Relaxed structures from a DFT study of Si(nPr)Cl3 adsorbed on β-Si3N4(0001) with 6.0 F and 6.0 NH per nm²

They can include metastable forms and reference structures, such as a clean host or a free molecule. Learned potentials proposed many of the starting structures, and made any amorphous part.

A slab (C3Cl3F9H34N60Si46), relaxed in r2SCAN+rVV10 with the first 60 atoms held:
155
Lattice="13.1581 0 0 -6.5791 11.3953 0 0 0 29" pbc="T T F"
H 10.907 0.976 5
H 6.859 1.361 5
H 1.971 1.461 5
H 4.328 4.775 5
H 0.28 5.159 5
H 8.55 5.26 5
H -2.251 8.573 5
H 6.859 8.957 5
H 1.971 9.058 5
H 4.546 1.866 5.36
H -0.657 2.727 5.36
H 9.268 3.005 5.359
H -2.033 5.664 5.36
H 5.922 6.525 5.36
H 2.689 6.803 5.359
H 4.546 9.463 5.36
H -0.657 10.323 5.36
H -3.89 10.602 5.359
N 8.772 0 6.197
Si 10.487 0.212 6.197
Si 7.731 1.379 6.197
Si 1.52 2.207 6.197
N -0.203 2.392 6.197
N 4.609 2.426 6.197
N 8.752 2.779 6.197
N 2.193 3.798 6.197
Si 3.908 4.011 6.197
Si 1.152 5.177 6.197
Si 8.099 6.006 6.197
N -1.97 6.225 6.197
N 6.376 6.191 6.197
N 2.173 6.577 6.197
N -4.386 7.597 6.197
Si -2.672 7.809 6.197
Si 7.731 8.975 6.197
Si 1.52 9.804 6.197
N -0.203 9.989 6.197
N 4.609 10.023 6.197
N -4.406 10.375 6.197
N 4.386 0 7.649
N 10.985 1.02 7.649
N 1.97 1.372 7.649
N 6.782 1.406 7.649
Si 5.059 1.591 7.649
Si -1.152 2.42 7.649
Si 9.251 3.586 7.649
N -2.193 3.799 7.649
N 4.406 4.818 7.649
N 0.203 5.205 7.649
N 8.549 5.171 7.649
Si -1.52 5.389 7.649
Si 5.427 6.218 7.649
Si 2.672 7.384 7.649
N 4.386 7.597 7.649
N -2.173 8.617 7.649
N 1.97 8.969 7.649
N 6.782 9.003 7.649
Si 5.059 9.188 7.649
Si -1.152 10.017 7.649
Si -3.908 11.183 7.649
N 8.772 -0.001 9.104
Si 10.489 0.201 9.092
Si 7.739 1.385 9.092
Si 1.509 2.212 9.092
N -0.219 2.387 9.105
N 4.621 2.417 9.104
N 8.756 2.794 9.104
N 2.193 3.799 9.104
Si 3.91 4.002 9.094
Si 1.16 5.184 9.093
Si 8.088 6.009 9.093
N -1.958 6.214 9.105
N 6.36 6.185 9.106
N 2.177 6.593 9.104
N -4.386 7.597 9.103
Si -2.67 7.798 9.092
Si 7.739 8.982 9.089
Si 1.51 9.807 9.092
N -0.218 9.984 9.103
N 4.621 10.012 9.104
N -4.404 10.391 9.102
N 10.952 1.025 10.538
N 1.992 1.398 10.536
N 6.793 1.371 10.536
N 4.372 4.826 10.538
N 0.215 5.171 10.537
N 8.572 5.197 10.537
N -2.209 8.624 10.535
N 1.992 8.993 10.537
N 6.793 8.972 10.533
Si 5.077 1.589 10.569
Si -1.163 2.405 10.572
Si 9.243 3.602 10.571
Si -1.501 5.387 10.571
Si 5.418 6.204 10.576
Si 2.665 7.399 10.572
Si 5.075 9.185 10.572
Si -1.165 10.004 10.567
Si -3.913 11.201 10.566
N 4.385 0.001 10.667
N -2.193 3.798 10.674
N 4.386 7.597 10.674
N -0.142 2.351 11.947
N 4.611 2.496 11.944
N 8.687 2.741 11.944
N -1.963 6.299 11.946
N 2.113 6.539 11.948
N -0.147 9.955 11.942
N 4.607 10.091 11.95
N -4.462 10.34 11.94
Si 10.462 0.225 11.981
Si 7.726 1.349 11.981
Si 1.546 2.217 11.982
Si 3.887 4.026 11.983
Si 1.15 5.148 11.983
Si 8.124 6.015 11.985
N 6.438 6.155 11.953
Si -2.692 7.826 11.98
Si 7.735 8.947 11.968
Si 1.538 9.814 11.979
N 2.194 3.796 12.135
N -4.384 7.595 12.132
N 2.191 11.393 12.134
H 4.65 1.978 12.813
H -0.606 2.607 12.811
H 9.122 3.03 12.812
H -1.94 5.775 12.812
H 5.973 6.406 12.82
H 2.577 6.804 12.809
H 4.581 9.543 12.804
H -0.614 10.187 12.81
H -3.998 10.605 12.8
F 8.643 5.189 13.245
F 6.776 8.946 13.241
F 10.919 1.072 13.254
F 6.767 1.328 13.255
F 2.039 1.394 13.257
F 4.348 4.86 13.258
F 0.188 5.12 13.254
F -2.237 8.671 13.254
F 2.016 8.994 13.257
Cl 4.327 7.86 14.914
H 0.06 1.066 15.156
H 7.161 9.982 15.317
H 4.77 10.796 15.262
Cl 7.348 6.813 15.762
C 12.588 0.973 16.044
H 11.804 1.73 15.984
C 5.412 10.969 16.13
Si 5.881 8.153 16.23
C 6.501 9.892 16.183
H 0.048 1.193 16.916
H 4.767 10.889 17.011
H 7.128 10.021 17.074
Cl 5.156 7.699 18.084

A slab (C3Cl3F9H34N60Si46), relaxed in r2SCAN+rVV10 with the first 60 atoms held:
155
Lattice="13.1581 0 0 -6.5791 11.3953 0 0 0 29" pbc="T T F"
H 10.907 0.976 5
H 6.859 1.361 5
H 1.971 1.461 5
H 4.328 4.775 5
H 0.28 5.159 5
H 8.55 5.26 5
H -2.251 8.573 5
H 6.859 8.957 5
H 1.971 9.058 5
H 4.546 1.866 5.36
H -0.657 2.727 5.36
H 9.268 3.005 5.359
H -2.033 5.664 5.36
H 5.922 6.525 5.36
H 2.689 6.803 5.359
H 4.546 9.463 5.36
H -0.657 10.323 5.36
H -3.89 10.602 5.359
N 8.772 0 6.197
Si 10.487 0.212 6.197
Si 7.731 1.379 6.197
Si 1.52 2.207 6.197
N -0.203 2.392 6.197
N 4.609 2.426 6.197
N 8.752 2.779 6.197
N 2.193 3.798 6.197
Si 3.908 4.011 6.197
Si 1.152 5.177 6.197
Si 8.099 6.006 6.197
N -1.97 6.225 6.197
N 6.376 6.191 6.197
N 2.173 6.577 6.197
N -4.386 7.597 6.197
Si -2.672 7.809 6.197
Si 7.731 8.975 6.197
Si 1.52 9.804 6.197
N -0.203 9.989 6.197
N 4.609 10.023 6.197
N -4.406 10.375 6.197
N 4.386 0 7.649
N 10.985 1.02 7.649
N 1.97 1.372 7.649
N 6.782 1.406 7.649
Si 5.059 1.591 7.649
Si -1.152 2.42 7.649
Si 9.251 3.586 7.649
N -2.193 3.799 7.649
N 4.406 4.818 7.649
N 0.203 5.205 7.649
N 8.549 5.171 7.649
Si -1.52 5.389 7.649
Si 5.427 6.218 7.649
Si 2.672 7.384 7.649
N 4.386 7.597 7.649
N -2.173 8.617 7.649
N 1.97 8.969 7.649
N 6.782 9.003 7.649
Si 5.059 9.188 7.649
Si -1.152 10.017 7.649
Si -3.908 11.183 7.649
N 8.772 0 9.104
Si 10.489 0.201 9.093
Si 7.739 1.385 9.092
Si 1.51 2.212 9.092
N -0.219 2.387 9.104
N 4.621 2.416 9.103
N 8.755 2.795 9.104
N 2.193 3.799 9.104
Si 3.91 4.001 9.093
Si 1.16 5.184 9.093
Si 8.087 6.009 9.093
N -1.958 6.213 9.105
N 6.36 6.185 9.105
N 2.177 6.593 9.105
N -4.387 7.597 9.106
Si -2.67 7.798 9.092
Si 7.738 8.982 9.091
Si 1.51 9.807 9.093
N -0.218 9.982 9.104
N 4.622 10.012 9.105
N -4.403 10.39 9.103
N 10.95 1.026 10.536
N 1.995 1.398 10.534
N 6.793 1.371 10.535
N 4.372 4.826 10.537
N 0.214 5.17 10.537
N 8.571 5.197 10.538
N -2.209 8.624 10.537
N 1.994 8.995 10.538
N 6.792 8.972 10.534
Si 5.077 1.587 10.567
Si -1.163 2.405 10.571
Si 9.243 3.602 10.571
Si -1.502 5.386 10.572
Si 5.416 6.206 10.573
Si 2.665 7.401 10.573
Si 5.074 9.188 10.574
Si -1.162 10.002 10.569
Si -3.912 11.201 10.566
N -2.194 3.798 10.675
N 4.386 7.598 10.673
N -2.192 11.394 10.667
N -0.14 2.351 11.945
N 4.608 2.492 11.941
N 8.684 2.745 11.945
N 6.436 6.159 11.95
N -1.967 6.298 11.947
N 2.11 6.542 11.948
N -0.143 9.952 11.944
N -4.463 10.341 11.94
Si 10.463 0.23 11.983
Si 7.726 1.35 11.981
Si 1.547 2.217 11.98
Si 3.886 4.022 11.979
Si 1.15 5.149 11.983
Si 8.121 6.017 11.982
Si -2.693 7.826 11.981
Si 7.732 8.951 11.971
Si 1.544 9.815 11.983
N 4.609 10.096 11.951
N 8.771 0 12.135
N 2.193 3.797 12.131
N -4.386 7.597 12.14
H 4.647 1.975 12.81
H -0.607 2.584 12.812
H 9.138 3.017 12.809
H -1.94 5.775 12.814
H 5.971 6.435 12.809
H 2.539 6.839 12.817
H 4.593 9.559 12.812
H -0.609 10.194 12.81
H -4.023 10.627 12.806
F 10.915 1.099 13.242
F 6.778 8.946 13.249
F 6.764 1.327 13.253
F 2.044 1.395 13.254
F 4.356 4.842 13.259
F 0.189 5.124 13.255
F 8.626 5.197 13.255
F -2.236 8.668 13.258
F 2.034 8.997 13.258
Cl 4.508 7.381 14.878
H 7.326 6.534 15.164
H -3.49 7.416 15.296
H 7.675 9.013 15.466
Cl 4.918 10.544 15.728
H 9.55 5.79 15.975
C -3.923 6.826 16.106
C 7.716 6.94 16.101
Si 5.419 8.632 16.231
C 7.252 8.392 16.259
H 7.291 6.324 16.899
H -3.504 7.192 17.046
H 7.606 8.808 17.209
Cl 4.607 8.2 18.054

A slab (C3Cl3F9H34N60Si46), relaxed in r2SCAN+rVV10 with the first 60 atoms held:
155
Lattice="13.1581 0 0 -6.5791 11.3953 0 0 0 29" pbc="T T F"
H 10.907 0.976 5
H 6.859 1.361 5
H 1.971 1.461 5
H 4.328 4.775 5
H 0.28 5.159 5
H 8.55 5.26 5
H -2.251 8.573 5
H 6.859 8.957 5
H 1.971 9.058 5
H 4.546 1.866 5.36
H -0.657 2.727 5.36
H 9.268 3.005 5.359
H -2.033 5.664 5.36
H 5.922 6.525 5.36
H 2.689 6.803 5.359
H 4.546 9.463 5.36
H -0.657 10.323 5.36
H -3.89 10.602 5.359
N 8.772 0 6.197
Si 10.487 0.212 6.197
Si 7.731 1.379 6.197
Si 1.52 2.207 6.197
N -0.203 2.392 6.197
N 4.609 2.426 6.197
N 8.752 2.779 6.197
N 2.193 3.798 6.197
Si 3.908 4.011 6.197
Si 1.152 5.177 6.197
Si 8.099 6.006 6.197
N -1.97 6.225 6.197
N 6.376 6.191 6.197
N 2.173 6.577 6.197
N -4.386 7.597 6.197
Si -2.672 7.809 6.197
Si 7.731 8.975 6.197
Si 1.52 9.804 6.197
N -0.203 9.989 6.197
N 4.609 10.023 6.197
N -4.406 10.375 6.197
N 4.386 0 7.649
N 10.985 1.02 7.649
N 1.97 1.372 7.649
N 6.782 1.406 7.649
Si 5.059 1.591 7.649
Si -1.152 2.42 7.649
Si 9.251 3.586 7.649
N -2.193 3.799 7.649
N 4.406 4.818 7.649
N 0.203 5.205 7.649
N 8.549 5.171 7.649
Si -1.52 5.389 7.649
Si 5.427 6.218 7.649
Si 2.672 7.384 7.649
N 4.386 7.597 7.649
N -2.173 8.617 7.649
N 1.97 8.969 7.649
N 6.782 9.003 7.649
Si 5.059 9.188 7.649
Si -1.152 10.017 7.649
Si -3.908 11.183 7.649
N 8.772 0 9.104
Si 10.489 0.202 9.093
Si 7.739 1.385 9.092
Si 1.509 2.212 9.092
N -0.219 2.387 9.105
N 4.621 2.416 9.103
N 8.755 2.795 9.104
N 2.193 3.799 9.104
Si 3.909 4 9.09
Si 1.16 5.185 9.094
Si 8.087 6.01 9.092
N -1.959 6.214 9.105
N 6.36 6.185 9.104
N 2.177 6.593 9.105
N -4.387 7.597 9.105
Si -2.67 7.799 9.092
Si 7.738 8.982 9.093
Si 1.51 9.807 9.093
N -0.218 9.983 9.104
N 4.622 10.013 9.105
N -4.403 10.391 9.104
N 10.948 1.028 10.537
N 1.993 1.399 10.536
N 6.793 1.374 10.536
N 4.375 4.823 10.533
N 0.215 5.173 10.538
N 8.567 5.196 10.537
N -2.209 8.625 10.536
N 1.994 8.995 10.538
N 6.794 8.971 10.538
Si 5.077 1.586 10.567
Si -1.164 2.406 10.572
Si 9.242 3.603 10.572
Si -1.502 5.388 10.572
Si 5.417 6.205 10.572
Si 2.666 7.399 10.575
Si 5.077 9.186 10.573
Si -1.163 10.002 10.569
Si -3.913 11.2 10.568
N 4.386 -0.001 10.668
N -2.194 3.799 10.674
N 4.388 7.597 10.674
N -0.143 2.35 11.947
N 4.608 2.493 11.942
N 8.686 2.745 11.947
N -1.968 6.299 11.946
N -0.143 9.953 11.944
N 4.612 10.096 11.949
N -4.466 10.345 11.944
Si 10.464 0.229 11.983
Si 7.727 1.35 11.98
Si 1.543 2.217 11.981
Si 3.881 4.02 11.97
Si 1.149 5.152 11.985
Si 8.124 6.022 11.98
N 6.436 6.162 11.951
N 2.116 6.54 11.951
Si -2.692 7.828 11.982
Si 7.73 8.954 11.981
Si 1.544 9.814 11.982
N 8.771 0 12.133
N 2.191 3.796 12.13
N -4.385 7.601 12.135
H 4.609 1.963 12.804
H -0.609 2.59 12.813
H 9.146 3.014 12.809
H -1.935 5.778 12.813
H 5.98 6.504 12.791
H 2.578 6.806 12.814
H 4.638 9.571 12.815
H -0.611 10.179 12.812
H -4.032 10.633 12.812
F 4.353 4.854 13.24
F 8.637 5.201 13.249
F 10.919 1.076 13.255
F 6.767 1.332 13.255
F 2.046 1.399 13.254
F 0.186 5.123 13.255
F -2.232 8.669 13.256
F 6.778 8.934 13.258
F 2.034 8.999 13.258
H 6.258 4.79 14.643
H 7.954 2.929 15.022
Cl 4.322 7.503 14.951
H 7.188 5.96 15.566
C 6.43 5.173 15.654
H 8.984 4.094 15.86
C 8.175 3.373 15.995
Si 4.866 5.973 16.217
Cl 3.319 4.646 16.304
C 6.932 4.045 16.565
H 8.532 2.579 16.654
H 6.142 3.3 16.692
H 7.146 4.444 17.56
Cl 5.1 6.791 18.072
